Relaxed structures from a DFT study of N on C's site at the threading edge (a-type) dislocation in SiC (P63mc)

They can include metastable forms and reference structures, such as a clean host or a free molecule. Learned potentials proposed many of the starting structures, and made any amorphous part.

The defect in the perfect supercell (C239NSi240, charge +1), relaxed in r2SCAN:
480
Lattice="15.3883 -15.992 0 15.3883 15.992 0 0 0 10.0766" pbc="T T T"
C 13.857 -13.348 1.883
C 16.919 -13.348 1.884
C 12.314 -10.671 1.886
C 15.388 -10.667 1.886
C 18.462 -10.671 1.886
C 7.694 -7.997 1.886
C 10.773 -8 1.886
C 13.85 -8 1.886
C 16.927 -8 1.886
C 20.003 -8.001 1.886
C 6.154 -5.33 1.886
C 9.233 -5.333 1.886
C 12.31 -5.333 1.886
C 15.388 -5.333 1.886
C 18.466 -5.333 1.886
C 21.544 -5.333 1.886
C 24.622 -5.331 1.886
C 4.613 -2.664 1.886
C 7.692 -2.666 1.886
C 10.771 -2.667 1.886
C 13.849 -2.667 1.886
C 16.927 -2.667 1.886
C 20.005 -2.667 1.886
C 23.084 -2.666 1.886
C 26.163 -2.664 1.886
N -0.001 -0.001 1.884
C 3.056 0.002 1.884
C 6.146 0 1.886
C 9.229 -0.001 1.886
C 12.309 -0.002 1.886
C 15.388 -0.002 1.886
C 18.467 -0.002 1.886
C 21.547 -0.001 1.886
C 24.629 0 1.886
C 27.719 0.003 1.883
C 4.613 2.662 1.886
C 7.692 2.664 1.887
C 10.771 2.664 1.887
C 13.849 2.664 1.887
C 16.927 2.664 1.887
C 20.005 2.664 1.887
C 23.084 2.664 1.886
C 26.163 2.663 1.886
C 6.154 5.328 1.886
C 9.233 5.33 1.887
C 12.31 5.33 1.887
C 15.388 5.33 1.887
C 18.466 5.33 1.887
C 21.544 5.33 1.887
C 24.622 5.328 1.886
C 7.694 7.995 1.886
C 10.773 7.998 1.887
C 13.85 7.997 1.887
C 16.927 7.997 1.887
C 20.003 7.998 1.887
C 12.315 10.668 1.886
C 15.388 10.664 1.886
C 18.461 10.668 1.886
C 13.862 13.343 1.884
C 16.914 13.342 1.884
Si 15.388 -14.194 2.525
Si 13.853 -11.55 2.52
Si 16.923 -11.55 2.52
Si 9.233 -8.885 2.518
Si 12.312 -8.886 2.518
Si 15.388 -8.883 2.518
Si 18.464 -8.887 2.518
Si 21.543 -8.886 2.518
Si 7.695 -6.221 2.518
Si 10.773 -6.221 2.518
Si 13.849 -6.22 2.518
Si 16.927 -6.22 2.518
Si 20.004 -6.221 2.518
Si 23.081 -6.221 2.518
Si 6.157 -3.556 2.518
Si 9.234 -3.556 2.518
Si 12.311 -3.555 2.518
Si 15.388 -3.555 2.518
Si 18.465 -3.555 2.518
Si 21.542 -3.556 2.518
Si 24.619 -3.556 2.518
Si 1.557 -0.9 2.525
Si 4.616 -0.893 2.52
Si 7.693 -0.891 2.518
Si 10.771 -0.89 2.518
Si 13.849 -0.89 2.518
Si 16.927 -0.89 2.518
Si 20.005 -0.89 2.518
Si 23.083 -0.891 2.518
Si 26.16 -0.893 2.52
Si 29.218 -0.9 2.525
Si 3.083 1.779 2.521
Si 6.157 1.776 2.518
Si 9.233 1.775 2.518
Si 12.311 1.775 2.518
Si 15.388 1.775 2.518
Si 18.466 1.775 2.518
Si 21.543 1.776 2.518
Si 24.619 1.777 2.518
Si 27.692 1.78 2.521
Si 4.618 4.442 2.518
Si 7.695 4.442 2.518
Si 10.772 4.441 2.518
Si 13.849 4.44 2.518
Si 16.927 4.44 2.518
Si 20.004 4.441 2.518
Si 23.081 4.442 2.518
Si 26.158 4.442 2.518
Si 9.233 7.107 2.518
Si 12.31 7.106 2.518
Si 15.388 7.105 2.518
Si 18.466 7.106 2.518
Si 21.543 7.107 2.518
Si 10.771 9.773 2.518
Si 13.849 9.77 2.518
Si 16.927 9.77 2.518
Si 20.005 9.773 2.518
Si 12.307 12.44 2.52
Si 15.388 12.431 2.521
Si 18.469 12.44 2.52
C 15.388 -14.23 4.4
C 13.85 -11.555 4.413
C 16.925 -11.556 4.413
C 9.233 -8.886 4.412
C 12.311 -8.888 4.412
C 15.388 -8.888 4.412
C 18.465 -8.888 4.412
C 21.544 -8.886 4.412
C 7.693 -6.22 4.412
C 10.772 -6.221 4.412
C 13.849 -6.222 4.412
C 16.927 -6.222 4.412
C 20.005 -6.222 4.412
C 23.083 -6.22 4.412
C 6.153 -3.554 4.412
C 9.232 -3.555 4.412
C 12.31 -3.555 4.412
C 15.388 -3.556 4.412
C 18.466 -3.556 4.412
C 21.544 -3.555 4.412
C 24.623 -3.554 4.412
C 1.527 -0.883 4.399
C 4.612 -0.888 4.413
C 7.692 -0.889 4.412
C 10.771 -0.89 4.412
C 13.849 -0.89 4.412
C 16.928 -0.89 4.412
C 20.006 -0.89 4.412
C 23.084 -0.89 4.412
C 26.164 -0.888 4.413
C 29.248 -0.883 4.4
C 3.078 1.776 4.412
C 6.155 1.776 4.412
C 9.232 1.776 4.412
C 12.31 1.776 4.412
C 15.388 1.776 4.412
C 18.466 1.776 4.412
C 21.544 1.776 4.412
C 24.621 1.776 4.412
C 27.697 1.776 4.412
C 4.616 4.44 4.412
C 7.694 4.441 4.412
C 10.772 4.441 4.412
C 13.85 4.441 4.412
C 16.927 4.441 4.412
C 20.005 4.441 4.412
C 23.082 4.442 4.412
C 26.16 4.441 4.412
C 9.234 7.107 4.412
C 12.311 7.107 4.412
C 15.388 7.107 4.412
C 18.465 7.107 4.412
C 21.543 7.108 4.412
C 10.773 9.774 4.412
C 13.85 9.772 4.412
C 16.927 9.773 4.412
C 20.003 9.774 4.412
C 12.313 12.441 4.413
C 15.388 12.436 4.412
C 18.462 12.441 4.413
Si 13.843 -13.327 5.036
Si 16.933 -13.327 5.036
Si 12.308 -10.661 5.037
Si 15.388 -10.66 5.037
Si 18.468 -10.661 5.036
Si 7.693 -7.997 5.036
Si 10.771 -7.997 5.036
Si 13.849 -7.996 5.036
Si 16.927 -7.996 5.036
Si 20.005 -7.997 5.036
Si 6.155 -5.332 5.036
Si 9.233 -5.332 5.036
Si 12.311 -5.332 5.036
Si 15.388 -5.331 5.036
Si 18.466 -5.332 5.036
Si 21.543 -5.332 5.036
Si 24.621 -5.333 5.036
Si 4.618 -2.667 5.037
Si 7.695 -2.667 5.036
Si 10.772 -2.666 5.036
Si 13.85 -2.666 5.036
Si 16.927 -2.666 5.036
Si 20.004 -2.667 5.036
Si 23.081 -2.667 5.036
Si 26.158 -2.667 5.037
Si -0.001 -0.001 5.045
Si 3.081 0.004 5.036
Si 6.158 0 5.036
Si 9.234 -0.001 5.036
Si 12.311 -0.001 5.036
Si 15.388 -0.001 5.036
Si 18.466 -0.001 5.036
Si 21.542 -0.001 5.036
Si 24.618 0 5.036
Si 27.694 0.004 5.036
Si 4.622 2.667 5.037
Si 7.697 2.665 5.036
Si 10.773 2.664 5.036
Si 13.85 2.664 5.036
Si 16.927 2.664 5.036
Si 20.003 2.664 5.036
Si 23.079 2.665 5.036
Si 26.154 2.668 5.037
Si 6.158 5.331 5.036
Si 9.235 5.33 5.036
Si 12.311 5.329 5.036
Si 15.388 5.328 5.036
Si 18.465 5.329 5.036
Si 21.542 5.33 5.036
Si 24.619 5.331 5.036
Si 7.695 7.995 5.036
Si 10.772 7.994 5.036
Si 13.849 7.992 5.036
Si 16.927 7.992 5.036
Si 20.004 7.995 5.036
Si 12.311 10.658 5.036
Si 15.388 10.654 5.037
Si 18.466 10.658 5.036
Si 13.851 13.32 5.036
Si 16.924 13.32 5.036
C 13.852 -13.332 6.925
C 16.924 -13.332 6.925
C 12.312 -10.664 6.925
C 15.388 -10.663 6.925
C 18.465 -10.664 6.925
C 7.694 -7.997 6.925
C 10.772 -7.998 6.925
C 13.85 -7.998 6.925
C 16.927 -7.998 6.925
C 20.004 -7.998 6.925
C 6.155 -5.331 6.925
C 9.233 -5.332 6.925
C 12.311 -5.332 6.925
C 15.388 -5.332 6.925
C 18.466 -5.332 6.925
C 21.543 -5.332 6.925
C 24.621 -5.331 6.925
C 4.616 -2.666 6.925
C 7.694 -2.666 6.925
C 10.771 -2.667 6.925
C 13.849 -2.667 6.925
C 16.927 -2.667 6.925
C 20.005 -2.667 6.925
C 23.083 -2.667 6.925
C 26.16 -2.666 6.925
C 0 -0.001 6.927
C 3.073 -0.002 6.926
C 6.154 -0.001 6.925
C 9.232 -0.001 6.925
C 12.31 -0.001 6.925
C 15.388 -0.001 6.925
C 18.466 -0.001 6.925
C 21.544 -0.001 6.925
C 24.623 -0.001 6.925
C 27.703 -0.001 6.926
C 4.615 2.664 6.925
C 7.693 2.664 6.925
C 10.771 2.664 6.925
C 13.849 2.664 6.925
C 16.927 2.664 6.925
C 20.005 2.664 6.925
C 23.083 2.664 6.925
C 26.161 2.664 6.925
C 6.155 5.329 6.925
C 9.233 5.33 6.925
C 12.311 5.33 6.925
C 15.388 5.33 6.925
C 18.466 5.33 6.925
C 21.544 5.33 6.925
C 24.622 5.329 6.925
C 7.694 7.995 6.925
C 10.772 7.996 6.925
C 13.849 7.996 6.925
C 16.927 7.996 6.925
C 20.004 7.996 6.925
C 12.311 10.662 6.925
C 15.388 10.662 6.925
C 18.465 10.662 6.925
C 13.851 13.33 6.926
C 16.925 13.33 6.925
Si 12.308 -12.438 7.554
Si 15.388 -12.435 7.554
Si 18.468 -12.438 7.554
Si 10.771 -9.773 7.556
Si 13.849 -9.772 7.556
Si 16.928 -9.772 7.556
Si 20.006 -9.773 7.556
Si 9.233 -7.109 7.556
Si 12.31 -7.108 7.556
Si 15.388 -7.107 7.556
Si 18.466 -7.108 7.556
Si 21.543 -7.109 7.556
Si 4.618 -4.445 7.555
Si 7.695 -4.444 7.556
Si 10.772 -4.443 7.556
Si 13.85 -4.443 7.556
Si 16.927 -4.443 7.556
Si 20.004 -4.443 7.556
Si 23.081 -4.444 7.556
Si 26.158 -4.445 7.556
Si 3.081 -1.78 7.554
Si 6.158 -1.779 7.555
Si 9.234 -1.778 7.556
Si 12.311 -1.778 7.556
Si 15.388 -1.778 7.556
Si 18.465 -1.778 7.556
Si 21.542 -1.778 7.556
Si 24.618 -1.779 7.555
Si 27.695 -1.78 7.554
Si 1.539 0.887 7.555
Si 4.619 0.888 7.554
Si 7.696 0.888 7.556
Si 10.773 0.887 7.556
Si 13.85 0.887 7.556
Si 16.927 0.887 7.556
Si 20.004 0.887 7.556
Si 23.08 0.888 7.556
Si 26.157 0.888 7.554
Si 29.237 0.887 7.555
Si 6.158 3.554 7.556
Si 9.234 3.553 7.556
Si 12.311 3.552 7.556
Si 15.388 3.552 7.556
Si 18.465 3.552 7.556
Si 21.542 3.553 7.556
Si 24.619 3.554 7.556
Si 7.695 6.218 7.556
Si 10.772 6.218 7.556
Si 13.849 6.217 7.556
Si 16.927 6.217 7.556
Si 20.004 6.218 7.556
Si 23.081 6.218 7.556
Si 9.232 8.883 7.556
Si 12.31 8.882 7.556
Si 15.388 8.881 7.556
Si 18.466 8.882 7.556
Si 21.544 8.883 7.556
Si 13.849 11.546 7.554
Si 16.928 11.546 7.554
Si 15.388 14.214 7.555
C 15.388 -12.44 9.45
C 3.078 -1.778 9.45
C 27.699 -1.778 9.45
C 26.164 0.887 9.45
C 12.313 -12.443 9.45
C 18.463 -12.443 9.45
C 10.773 -9.776 9.451
C 13.85 -9.775 9.45
C 16.927 -9.775 9.45
C 20.003 -9.776 9.451
C 9.233 -7.11 9.451
C 12.311 -7.11 9.45
C 15.388 -7.11 9.45
C 18.465 -7.11 9.45
C 21.543 -7.11 9.451
C 4.616 -4.443 9.45
C 7.694 -4.444 9.45
C 10.772 -4.444 9.45
C 13.849 -4.444 9.45
C 16.927 -4.444 9.45
C 20.005 -4.444 9.45
C 23.082 -4.444 9.45
C 26.16 -4.443 9.45
C 6.155 -1.778 9.45
C 9.232 -1.778 9.45
C 12.31 -1.778 9.45
C 15.388 -1.778 9.45
C 18.466 -1.778 9.45
C 21.544 -1.778 9.45
C 24.622 -1.778 9.45
C 1.532 0.884 9.467
C 4.613 0.887 9.45
C 7.692 0.887 9.451
C 10.77 0.887 9.451
C 13.849 0.887 9.451
C 16.927 0.887 9.451
C 20.006 0.887 9.451
C 23.084 0.887 9.451
C 29.244 0.884 9.467
C 6.153 3.552 9.451
C 9.232 3.553 9.451
C 12.31 3.553 9.451
C 15.388 3.553 9.451
C 18.466 3.553 9.451
C 21.544 3.553 9.451
C 24.623 3.552 9.451
C 7.693 6.217 9.451
C 10.772 6.219 9.451
C 13.849 6.219 9.451
C 16.927 6.219 9.451
C 20.005 6.219 9.451
C 23.083 6.217 9.451
C 9.232 8.883 9.45
C 12.311 8.886 9.451
C 15.388 8.886 9.451
C 18.465 8.886 9.451
C 21.544 8.883 9.45
C 13.851 11.553 9.45
C 16.926 11.553 9.45
C 15.388 14.222 9.466
Si 0 -0.001 10.046
Si 13.85 -13.32 10.069
Si 16.926 -13.32 10.069
Si 12.311 -10.661 10.073
Si 15.388 -10.657 10.073
Si 18.465 -10.661 10.073
Si 7.695 -7.997 10.074
Si 10.772 -7.997 10.074
Si 13.849 -7.995 10.074
Si 16.927 -7.995 10.074
Si 20.004 -7.997 10.074
Si 6.157 -5.333 10.074
Si 9.234 -5.333 10.074
Si 12.311 -5.331 10.074
Si 15.388 -5.331 10.074
Si 18.465 -5.332 10.074
Si 21.542 -5.333 10.074
Si 24.619 -5.333 10.074
Si 4.621 -2.669 10.073
Si 7.696 -2.668 10.074
Si 10.773 -2.667 10.074
Si 13.849 -2.667 10.074
Si 16.927 -2.667 10.074
Si 20.003 -2.667 10.074
Si 23.08 -2.668 10.074
Si 26.155 -2.669 10.073
Si 3.084 -0.005 10.069
Si 6.157 -0.002 10.073
Si 9.233 -0.002 10.074
Si 12.311 -0.002 10.074
Si 15.388 -0.002 10.074
Si 18.465 -0.002 10.074
Si 21.543 -0.002 10.074
Si 24.619 -0.002 10.073
Si 27.692 -0.005 10.069
Si 4.618 2.665 10.073
Si 7.695 2.664 10.074
Si 10.772 2.664 10.074
Si 13.849 2.664 10.074
Si 16.927 2.664 10.074
Si 20.004 2.664 10.074
Si 23.081 2.664 10.074
Si 26.158 2.665 10.073
Si 6.155 5.33 10.074
Si 9.233 5.33 10.074
Si 12.31 5.329 10.074
Si 15.388 5.329 10.075
Si 18.466 5.329 10.075
Si 21.543 5.33 10.074
Si 24.621 5.33 10.074
Si 7.693 7.994 10.074
Si 10.771 7.995 10.074
Si 13.849 7.994 10.074
Si 16.927 7.994 10.074
Si 20.005 7.995 10.074
Si 12.309 10.66 10.073
Si 15.388 10.659 10.073
Si 18.468 10.66 10.073
Si 13.843 13.323 10.069
Si 16.934 13.323 10.069
